Relaxed structures from a DFT study of P on In's site next to interstitial H in InP (F-43m)

They can include metastable forms and reference structures, such as a clean host or a free molecule. Learned potentials proposed many of the starting structures, and made any amorphous part.

A periodic cell (HIn127P129, charge +1), relaxed in HSE06:
257
Lattice="-11.8042 11.8042 11.8042 11.8042 -11.8042 11.8042 11.8042 11.8042 -11.8042" pbc="T T T"
In 11.742 8.759 -8.758
P 10.322 10.334 -7.373
P 13.274 7.317 -7.317
In 5.895 5.895 -5.895
In 11.797 5.855 -5.855
In 8.84 8.848 -5.893
In 5.935 11.802 -5.937
P 7.359 4.415 -4.415
P 13.284 4.397 -4.397
P 4.419 7.367 -4.419
P 10.318 7.37 -4.421
P 7.374 10.327 -4.424
In 17.672 2.973 -2.973
In 2.964 11.808 -2.965
In 8.854 11.8 -2.95
In 5.908 14.749 -2.965
In 5.884 2.938 -2.938
In 11.797 2.933 -2.933
In 2.941 5.893 -2.943
In 8.838 5.896 -2.944
In 14.75 5.905 -2.946
In 5.894 8.848 -2.949
In 11.797 8.849 -2.95
P 7.376 1.472 -1.471
P 13.276 1.463 -1.463
P 19.137 1.494 -1.494
P 4.363 4.367 -1.46
P 10.323 4.425 -1.474
P 16.221 4.432 -1.468
P 1.478 7.386 -1.477
P 7.349 7.355 -1.469
P 13.275 7.379 -1.474
P 4.426 10.331 -1.479
P 10.322 10.321 -1.474
P 1.483 13.278 -1.482
P 7.379 13.278 -1.48
P 4.434 16.225 -1.485
In 5.912 -0.006 0.007
In 11.798 -0.009 0.009
In 17.68 0.009 -0.009
In 2.872 2.896 0.031
In 8.853 2.95 0.004
In 14.745 2.952 0.003
In 5.867 5.869 0.003
In 11.8 5.901 -0.001
In 8.839 8.84 -0.004
In 2.953 8.861 0.002
In 0.009 11.81 0.009
In 5.902 11.805 -0.004
In 2.955 14.754 -0.007
In 0.006 17.696 0.007
P 7.383 -1.478 1.478
P 13.276 -1.482 1.482
P 19.163 -1.465 1.465
P 4.431 1.482 1.47
P 10.33 1.482 1.483
P 16.222 1.477 1.479
P 1.464 4.445 1.465
P 7.379 4.43 1.477
P 13.275 4.43 1.479
P -1.478 7.386 1.479
P 4.424 7.377 1.475
P 10.325 7.378 1.473
P 1.482 10.332 1.482
P 7.374 10.325 1.471
P -1.482 13.278 1.483
P 4.425 13.278 1.471
P 1.478 16.225 1.478
P 1.853 -1.853 1.854
H 2.676 -2.675 2.674
In 20.712 -0.031 2.872
In 0.031 2.896 2.872
In 17.715 2.943 2.942
In -2.943 5.893 2.942
In 11.806 8.851 2.944
In 8.852 11.801 2.941
In 5.899 14.75 2.946
In 5.911 -2.955 2.955
In 11.802 -2.958 2.958
In 17.699 -2.957 2.957
In 8.854 0.007 2.955
In 14.748 -0.002 2.953
In 3.045 0.062 3.046
In 5.911 2.964 2.956
In 11.8 2.965 2.964
In 2.956 5.909 2.957
In 8.855 5.909 2.956
In 14.757 5.899 2.952
In 0.001 8.861 2.953
In 5.905 8.852 2.953
In -2.966 11.808 2.964
In 2.957 11.806 2.958
In -0.007 14.754 2.955
In 2.954 17.697 2.955
P 7.385 -4.428 4.428
P 13.281 -4.433 4.433
P 19.176 -4.43 4.43
P 10.33 -1.471 4.425
P 16.231 -1.475 4.425
P 1.47 1.482 4.431
P 7.383 1.486 4.434
P 13.277 1.479 4.426
P 19.241 1.46 4.364
P -1.461 4.367 4.364
P 4.429 4.432 4.43
P 16.241 4.42 4.419
P 10.334 4.454 4.449
P -4.42 7.368 4.419
P 1.475 7.377 4.425
P 7.384 7.385 4.437
P 13.279 7.38 4.428
P -1.479 10.331 4.426
P 4.433 10.326 4.433
P 10.326 10.326 4.418
P 1.471 13.278 4.425
P 7.372 13.272 4.417
P -1.486 16.225 4.434
P 4.428 16.223 4.429
P 4.487 -1.47 4.487
In 5.895 -5.896 5.896
In 11.804 -5.91 5.91
In 2.954 -2.955 5.912
In 14.756 -2.953 5.906
In 8.858 -2.946 5.899
In 0.006 -0.007 5.913
In 5.948 0.007 5.949
In 11.803 0.004 5.903
In -2.938 2.938 5.885
In 14.76 2.949 5.895
In 2.956 2.964 5.912
In 8.859 2.966 5.909
In -5.896 5.895 5.895
In 0.002 5.869 5.867
In 5.908 5.909 5.909
In 11.806 5.937 5.935
In -2.949 8.848 5.895
In 2.953 8.853 5.906
In 8.861 8.862 5.911
In -5.937 11.802 5.935
In -0.004 11.805 5.903
In 5.909 11.804 5.91
In -2.966 14.749 5.909
In 2.945 14.75 5.899
P 16.253 1.469 7.35
P -1.47 7.355 7.35
P 7.369 -7.37 7.37
P 13.27 -7.399 7.399
P 4.428 -4.429 7.385
P 10.336 -4.417 7.372
P 1.478 -1.478 7.383
P 7.407 -1.481 7.407
P 13.283 -1.471 7.374
P -1.472 1.472 7.377
P 4.434 1.486 7.383
P 10.33 1.481 7.38
P -4.415 4.415 7.359
P 1.477 4.43 7.38
P 7.389 4.445 7.389
P 13.281 4.425 7.374
P 4.436 7.385 7.385
P 10.343 7.44 7.437
P -4.425 10.327 7.374
P 1.47 10.325 7.374
P 7.398 10.338 7.398
P -1.481 13.278 7.38
P 4.417 13.272 7.372
In 11.728 -8.837 8.837
In 8.831 -5.868 8.831
In -2.945 5.896 8.839
In 14.76 5.893 8.84
In -5.893 8.848 8.84
In -0.004 8.84 8.839
In 8.837 11.88 8.837
In 5.899 -2.946 8.858
In 11.807 -2.941 8.852
In 2.955 0.007 8.855
In 8.87 0.007 8.871
In 0.004 2.95 8.854
In 5.908 2.966 8.86
In 11.808 2.95 8.855
In 2.956 5.91 8.855
In 8.866 5.92 8.867
In 5.91 8.862 8.861
In 11.835 8.932 8.908
In -2.951 11.8 8.855
In 2.941 11.801 8.852
P 10.309 -7.333 10.31
P 7.372 -4.417 10.336
P 4.425 -1.471 10.33
P 10.34 -1.472 10.341
P 1.483 1.482 10.331
P 7.379 1.481 10.331
P -1.474 4.425 10.324
P 10.332 4.428 10.333
P 4.448 4.455 10.335
P -4.422 7.37 10.319
P 1.473 7.378 10.326
P 7.437 7.44 10.344
P 13.274 7.373 10.322
P -7.373 10.334 10.322
P -1.474 10.321 10.323
P 4.418 10.326 10.327
P 13.022 -10.429 10.429
P 10.428 10.586 10.428
In 8.837 -8.837 11.728
In -8.76 8.759 11.742
P 11.758 -11.759 11.759
In 5.909 -5.91 11.805
In 11.794 -5.876 11.795
In 2.957 -2.958 11.802
In 8.852 -2.941 11.807
In 0.008 -0.009 11.799
In 5.902 0.004 11.803
In -2.934 2.934 11.798
In 2.964 2.965 11.8
In 8.854 2.95 11.808
In -5.856 5.856 11.797
In -0.001 5.902 11.8
In 5.935 5.937 11.807
In -2.95 8.849 11.797
In 2.943 8.851 11.806
In 8.908 8.932 11.835
P 10.428 -10.428 13.022
P 7.398 -7.398 13.271
P 4.433 -4.433 13.282
P 1.482 -1.482 13.277
P 7.374 -1.471 13.283
P -1.464 1.463 13.277
P 4.426 1.479 13.277
P -4.398 4.397 13.285
P 1.479 4.43 13.275
P 7.374 4.425 13.281
P -7.318 7.317 13.274
P -1.474 7.379 13.276
P 4.427 7.38 13.279
P 10.322 7.373 13.274
In 2.953 -0.002 14.748
In 0.003 2.952 14.745
In -2.946 5.905 14.75
In 5.905 -2.953 14.756
In 5.894 2.949 14.76
In 2.951 5.899 14.757
In 8.84 5.893 14.76
P 4.424 -1.475 16.232
P 1.478 1.477 16.222
P -1.468 4.432 16.222
P 4.419 4.42 16.241
P 7.349 1.469 16.253
In 2.956 -2.957 17.699
In -0.01 0.009 17.68
In 2.941 2.943 17.715
In -2.974 2.973 17.672
P -1.495 1.494 19.137
P 4.429 -4.43 19.176
P 1.464 -1.465 19.163
P 4.364 1.46 19.241
In 2.872 -0.031 20.712

A periodic cell (HIn127P129, charge +1), relaxed in DD-r2SCAN (10.3% exact exchange):
257
Lattice="-11.784 11.784 11.784 11.784 -11.784 11.784 11.784 11.784 -11.784" pbc="T T T"
In 11.72 8.745 -8.744
P 10.303 10.318 -7.36
P 13.249 7.304 -7.303
In 5.884 5.887 -5.886
In 8.824 8.834 -5.883
In 11.775 5.845 -5.844
P 7.346 4.409 -4.408
P 13.261 4.39 -4.389
P 4.41 7.356 -4.412
P 10.299 7.358 -4.413
P 7.36 10.31 -4.417
In 17.641 2.969 -2.968
In 5.897 14.724 -2.96
In 5.874 2.934 -2.933
In 11.776 2.929 -2.927
In 2.936 5.885 -2.938
In 8.822 5.887 -2.939
In 14.724 5.896 -2.941
In 5.883 8.834 -2.944
In 11.776 8.835 -2.945
In 8.838 11.781 -2.945
P 7.363 1.47 -1.469
P 13.253 1.461 -1.46
P 19.104 1.492 -1.491
P 4.355 4.36 -1.458
P 10.305 4.418 -1.471
P 16.193 4.425 -1.465
P 7.335 7.343 -1.467
P 1.475 7.374 -1.475
P 13.251 7.367 -1.472
P 4.417 10.315 -1.476
P 10.303 10.304 -1.471
P 1.479 13.256 -1.479
P 7.365 13.256 -1.478
P 4.425 16.198 -1.483
In 5.901 -0.005 0.006
In 11.777 -0.008 0.01
In 17.648 0.01 -0.009
In 2.866 2.892 0.03
In 8.837 2.945 0.004
In 14.718 2.948 0.004
In 5.855 5.859 0.003
In 11.779 5.892 -0.001
In 2.947 8.846 0.002
In 8.822 8.825 -0.004
In 0.008 11.791 0.009
In 5.891 11.786 -0.003
In 2.948 14.73 -0.007
In 0.005 17.666 0.006
P 7.369 -1.475 1.476
P 13.252 -1.479 1.48
P 19.129 -1.462 1.463
P 4.422 1.481 1.467
P 10.311 1.48 1.481
P 16.193 1.476 1.477
P 1.461 4.438 1.463
P 7.366 4.423 1.475
P 13.251 4.424 1.477
P -1.476 7.374 1.477
P 4.416 7.365 1.473
P 10.306 7.366 1.47
P 1.479 10.315 1.48
P 7.36 10.308 1.468
P -1.481 13.256 1.481
P 4.416 13.257 1.469
P 1.474 16.199 1.476
P 1.843 -1.844 1.845
H 2.663 -2.664 2.664
In 5.899 -2.949 2.95
In 14.721 -0.001 2.948
In 20.675 -0.029 2.868
In 0.029 2.892 2.868
In 17.682 2.939 2.938
In -2.939 5.885 2.938
In 14.73 5.89 2.947
In 0 8.846 2.948
In 5.894 8.838 2.948
In 11.784 8.837 2.939
In 8.836 11.782 2.936
In 5.888 14.726 2.941
In 2.948 17.668 2.95
In 11.78 -2.952 2.953
In 17.668 -2.95 2.951
In 8.838 0.008 2.95
In 3.038 0.063 3.04
In 5.9 2.96 2.951
In 11.778 2.961 2.96
In 2.95 5.9 2.951
In 8.839 5.9 2.951
In 2.952 11.787 2.953
In -0.008 14.73 2.95
P 7.371 -4.42 4.421
P 13.258 -4.425 4.426
P 19.142 -4.421 4.422
P 10.311 -1.468 4.418
P 16.203 -1.472 4.417
P 1.466 1.481 4.424
P 7.369 1.484 4.427
P 13.253 1.477 4.419
P 19.207 1.459 4.357
P -1.46 4.36 4.357
P 4.42 4.425 4.422
P 10.316 4.448 4.442
P 16.211 4.413 4.412
P -4.414 7.356 4.412
P 1.471 7.365 4.417
P 7.37 7.373 4.429
P 13.255 7.368 4.42
P -1.478 10.315 4.419
P 4.425 10.309 4.426
P 10.308 10.308 4.411
P 1.468 13.257 4.418
P 7.359 13.25 4.41
P -1.485 16.198 4.427
P 4.42 16.196 4.421
P 4.479 -1.466 4.481
In 5.884 -5.885 5.886
In 11.783 -5.899 5.9
In 2.948 -2.949 5.901
In 8.842 -2.94 5.889
In 14.729 -2.947 5.896
In 0.005 -0.005 5.903
In 5.938 0.008 5.94
In 11.781 0.005 5.893
In 17.708 -0.002 5.857
In -2.934 2.934 5.876
In 14.733 2.945 5.885
In 2.949 2.96 5.901
In 8.843 2.961 5.898
In -5.887 5.887 5.886
In 0.001 5.859 5.857
In 5.897 5.899 5.898
In 11.785 5.928 5.926
In -2.945 8.834 5.885
In 2.946 8.838 5.896
In 8.844 8.847 5.9
In -0.005 11.786 5.893
In 5.898 11.784 5.9
In -2.962 14.724 5.898
In 2.94 14.726 5.889
P 16.224 1.468 7.337
P -4.409 4.409 7.347
P -1.468 7.343 7.337
P 7.356 -7.357 7.358
P 13.248 -7.385 7.386
P 4.42 -4.42 7.373
P 10.317 -4.409 7.36
P 1.474 -1.475 7.37
P 7.394 -1.478 7.395
P 13.259 -1.467 7.361
P -1.471 1.47 7.364
P 4.425 1.484 7.37
P 10.311 1.479 7.367
P 1.473 4.423 7.367
P 7.375 4.438 7.376
P 13.257 4.418 7.362
P 4.427 7.373 7.372
P 10.324 7.428 7.425
P -4.418 10.31 7.362
P 1.467 10.308 7.361
P 7.384 10.32 7.386
P -1.479 13.256 7.367
P 4.409 13.25 7.36
In 11.709 -8.821 8.822
In 8.815 -5.857 8.816
In 5.888 -2.94 8.843
In 11.786 -2.935 8.837
In 2.948 0.008 8.839
In 14.742 0.005 8.824
In 0.002 2.945 8.839
In 11.786 2.946 8.84
In 5.897 2.961 8.845
In -2.941 5.887 8.824
In 2.949 5.9 8.84
In 14.733 5.884 8.825
In -5.884 8.834 8.825
In -0.006 8.825 8.824
In 5.898 8.847 8.846
In -2.946 11.781 8.84
In 2.934 11.781 8.837
In 8.82 11.858 8.822
In 8.855 0.007 8.856
In 8.849 5.909 8.851
In 11.813 8.917 8.893
P 10.291 -7.32 10.293
P 7.359 -4.409 10.319
P 4.416 -1.468 10.312
P 10.322 -1.469 10.324
P 1.479 1.48 10.313
P 7.365 1.479 10.313
P -1.473 4.418 10.306
P 4.44 4.448 10.317
P 10.313 4.421 10.315
P -4.415 7.358 10.301
P 1.469 7.366 10.308
P 7.423 7.428 10.326
P 13.249 7.361 10.304
P -7.362 10.318 10.304
P -1.472 10.304 10.305
P 4.409 10.308 10.309
P 13.002 -10.41 10.411
P 10.409 10.565 10.411
P 11.737 -11.738 11.739
In 8.821 -8.821 11.711
In -8.746 8.745 11.722
In 5.898 -5.899 11.785
In 11.773 -5.865 11.775
In 2.952 -2.952 11.782
In 8.836 -2.935 11.787
In 0.008 -0.008 11.778
In 5.891 0.005 11.783
In -2.929 2.929 11.778
In 8.838 2.946 11.788
In 2.958 2.961 11.78
In -5.846 5.845 11.777
In -0.003 5.892 11.781
In 5.924 5.928 11.787
In -2.946 8.835 11.777
In 2.937 8.837 11.786
In 8.891 8.917 11.814
P 10.409 -10.41 13.004
P 7.384 -7.385 13.249
P 4.425 -4.425 13.26
P 1.479 -1.479 13.254
P 7.36 -1.467 13.261
P -1.462 1.461 13.254
P 4.417 1.477 13.254
P -4.39 4.39 13.263
P 1.475 4.424 13.252
P 7.36 4.418 13.259
P -7.305 7.304 13.251
P -1.473 7.367 13.253
P 4.419 7.368 13.257
P 10.303 7.361 13.251
In 5.894 -2.947 14.731
In 2.947 -0.001 14.723
In 8.822 0.005 14.743
In 0.002 2.948 14.72
In 5.883 2.945 14.735
In -2.942 5.896 14.725
In 2.945 5.889 14.732
In 8.824 5.884 14.735
P 4.416 -1.472 16.204
P 1.475 1.476 16.195
P 7.335 1.468 16.226
P -1.467 4.425 16.194
P 4.41 4.413 16.213
In -0.011 0.01 17.65
In -2.969 2.969 17.643
In 2.95 -2.95 17.669
In 5.855 -0.002 17.71
In 2.936 2.939 17.684
P 4.42 -4.421 19.144
P 1.461 -1.462 19.131
P -1.493 1.492 19.105
P 4.355 1.459 19.209
In 2.866 -0.029 20.677

A periodic cell (HIn127P129, charge +1), relaxed in r2SCAN:
257
Lattice="-11.8135 11.8135 11.8135 11.8135 -11.8135 11.8135 11.8135 11.8135 -11.8135" pbc="T T T"
In 11.749 8.767 -8.766
P 10.328 10.344 -7.378
P 13.282 7.323 -7.321
In 5.898 5.901 -5.9
In 11.805 5.859 -5.858
In 8.845 8.856 -5.897
P 7.364 4.42 -4.419
P 13.294 4.4 -4.399
P 4.421 7.375 -4.423
P 10.325 7.377 -4.425
P 7.378 10.336 -4.427
In 17.685 2.976 -2.975
In 5.898 8.856 -2.951
In 11.805 8.857 -2.952
In 8.86 11.81 -2.952
In 5.911 14.761 -2.968
In 5.889 2.941 -2.94
In 11.806 2.936 -2.935
In 2.943 5.9 -2.945
In 8.844 5.901 -2.947
In 14.761 5.91 -2.948
P 7.381 1.474 -1.473
P 13.286 1.465 -1.464
P 19.152 1.496 -1.494
P 4.366 4.371 -1.462
P 10.331 4.429 -1.475
P 16.233 4.436 -1.469
P 1.479 7.393 -1.478
P 7.353 7.362 -1.47
P 13.285 7.386 -1.475
P 4.428 10.341 -1.48
P 10.329 10.33 -1.474
P 1.483 13.289 -1.483
P 7.384 13.289 -1.481
P 4.436 16.239 -1.487
In 5.916 -0.006 0.007
In 11.806 -0.009 0.01
In 17.692 0.01 -0.009
In 2.873 2.899 0.03
In 8.86 2.953 0.004
In 14.755 2.955 0.003
In 5.87 5.874 0.003
In 11.808 5.907 -0.001
In 8.844 8.848 -0.004
In 2.954 8.869 0.002
In 0.008 11.82 0.01
In 5.906 11.816 -0.003
In 2.956 14.767 -0.007
In 0.005 17.71 0.007
P 7.387 -1.478 1.479
P 13.285 -1.483 1.484
P 19.176 -1.465 1.466
P 4.434 1.485 1.471
P 10.337 1.484 1.485
P 16.233 1.479 1.48
P 7.385 4.435 1.478
P 13.284 4.435 1.48
P 1.465 4.45 1.466
P -1.48 7.393 1.48
P 4.427 7.383 1.476
P 10.332 7.385 1.474
P 1.482 10.341 1.484
P 7.378 10.334 1.472
P -1.484 13.289 1.485
P 4.427 13.29 1.473
P 1.478 16.239 1.479
P 1.845 -1.845 1.846
H 2.667 -2.667 2.668
In 20.727 -0.029 2.875
In 0.029 2.899 2.875
In 17.727 2.946 2.945
In -2.947 5.9 2.945
In 11.814 8.859 2.946
In 8.858 11.811 2.943
In 5.902 14.763 2.949
In 5.914 -2.956 2.957
In 11.81 -2.96 2.961
In 17.712 -2.958 2.959
In 8.86 0.008 2.957
In 14.758 -0.001 2.956
In 3.046 0.064 3.047
In 5.915 2.967 2.959
In 11.808 2.969 2.967
In 2.957 5.915 2.959
In 8.861 5.915 2.958
In 14.767 5.904 2.954
In 0 8.869 2.956
In 5.909 8.86 2.956
In 2.959 11.817 2.961
In -0.008 14.767 2.957
In 2.956 17.713 2.957
P 7.389 -4.431 4.432
P 13.291 -4.436 4.437
P 19.19 -4.432 4.433
P 10.336 -1.472 4.429
P 16.243 -1.475 4.428
P 1.469 1.485 4.435
P 7.387 1.488 4.438
P 13.286 1.481 4.43
P 19.255 1.463 4.368
P -1.464 4.371 4.368
P 4.432 4.437 4.433
P 16.252 4.424 4.423
P -4.425 7.375 4.423
P 1.475 7.383 4.428
P 7.389 7.392 4.44
P 13.288 7.386 4.431
P -1.481 10.341 4.43
P 4.436 10.335 4.437
P 10.333 10.334 4.422
P 1.471 13.29 4.429
P 7.377 13.283 4.421
P -1.488 16.239 4.438
P 4.431 16.237 4.432
P 4.49 -1.469 4.492
P 10.342 4.46 4.453
In 5.899 -5.9 5.901
In 11.813 -5.914 5.915
In 2.956 -2.956 5.915
In 14.766 -2.955 5.91
In 8.864 -2.948 5.904
In 0.005 -0.006 5.918
In 11.811 0.005 5.907
In 17.753 -0.002 5.871
In -2.942 2.941 5.891
In 2.957 2.967 5.916
In 8.865 2.969 5.913
In 14.77 2.952 5.899
In -5.902 5.901 5.9
In 0.001 5.874 5.871
In 5.912 5.914 5.913
In 11.815 5.943 5.941
In -2.953 8.856 5.899
In 2.954 8.86 5.91
In 8.867 8.869 5.915
In -0.005 11.816 5.907
In 5.913 11.814 5.915
In -2.969 14.761 5.913
In 2.947 14.763 5.904
In 5.954 0.008 5.955
P 7.375 -7.375 7.376
P 13.281 -7.403 7.404
P 4.431 -4.431 7.391
P 10.343 -4.42 7.379
P 1.478 -1.478 7.389
P 7.413 -1.481 7.414
P 13.292 -1.471 7.38
P -1.474 1.474 7.383
P 4.436 1.488 7.389
P 10.337 1.482 7.385
P 16.265 1.471 7.355
P -4.42 4.42 7.366
P 1.477 4.435 7.386
P 7.393 4.449 7.395
P 13.29 4.428 7.38
P -1.472 7.362 7.355
P 4.438 7.392 7.39
P 10.35 7.447 7.443
P -4.429 10.336 7.38
P 1.47 10.334 7.38
P 7.402 10.345 7.404
P -1.483 13.289 7.385
P 4.42 13.283 7.379
In 11.739 -8.844 8.845
In 8.837 -5.873 8.839
In 14.779 0.005 8.846
In -2.948 5.901 8.846
In 14.771 5.898 8.847
In -0.006 8.848 8.846
In -5.899 8.856 8.847
In 8.843 11.887 8.845
In 5.903 -2.948 8.865
In 11.815 -2.942 8.859
In 2.956 0.008 8.861
In 8.877 0.007 8.879
In 0.002 2.953 8.861
In 5.911 2.969 8.867
In 11.816 2.953 8.862
In 2.957 5.915 8.862
In 8.872 5.924 8.873
In 5.913 8.87 8.868
In 11.842 8.939 8.915
In -2.954 11.811 8.862
In 2.942 11.811 8.859
P 10.317 -7.339 10.319
P 7.377 -4.42 10.345
P 4.427 -1.472 10.338
P 10.348 -1.473 10.35
P 1.483 1.484 10.339
P 7.384 1.482 10.339
P -1.477 4.429 10.332
P 10.339 4.432 10.341
P 4.451 4.46 10.343
P -4.426 7.377 10.327
P 1.472 7.385 10.334
P 13.283 7.379 10.329
P -7.38 10.344 10.329
P -1.476 10.33 10.331
P 4.42 10.334 10.335
P 13.035 -10.437 10.438
P 7.442 7.447 10.351
P 10.436 10.591 10.438
In 8.843 -8.844 11.741
P 11.769 -11.77 11.771
In 5.913 -5.914 11.814
In 11.803 -5.879 11.804
In 2.959 -2.96 11.811
In 8.858 -2.942 11.817
In 0.008 -0.009 11.808
In 5.906 0.004 11.812
In -2.936 2.936 11.807
In 2.965 2.969 11.81
In 8.86 2.953 11.817
In -5.86 5.859 11.806
In -0.003 5.907 11.81
In 5.939 5.943 11.816
In -8.768 8.767 11.75
In -2.954 8.857 11.807
In 2.944 8.859 11.815
In 8.913 8.939 11.844
P 10.436 -10.437 13.036
P 7.402 -7.403 13.283
P 4.436 -4.436 13.293
P 1.482 -1.483 13.287
P 7.378 -1.471 13.294
P -1.465 1.465 13.287
P 4.428 1.481 13.287
P -4.401 4.4 13.296
P 1.478 4.435 13.285
P 7.378 4.428 13.292
P -7.323 7.322 13.284
P -1.477 7.386 13.286
P 4.429 7.386 13.29
P 10.328 7.379 13.284
In 5.909 -2.955 14.768
In 2.954 -0.001 14.759
In 8.844 0.005 14.78
In 0.002 2.955 14.757
In 5.898 2.952 14.772
In -2.95 5.91 14.762
In 2.952 5.904 14.769
In 8.845 5.898 14.772
P 4.427 -1.475 16.245
P 1.479 1.479 16.235
P -1.47 4.436 16.235
P 7.353 1.471 16.266
P 4.421 4.424 16.253
In 2.958 -2.958 17.713
In -0.011 0.01 17.694
In 2.943 2.946 17.728
In -2.976 2.976 17.687
In 5.87 -0.002 17.754
P 4.432 -4.432 19.191
P 1.465 -1.465 19.178
P -1.496 1.495 19.153
P 4.366 1.463 19.257
In 2.873 -0.029 20.729
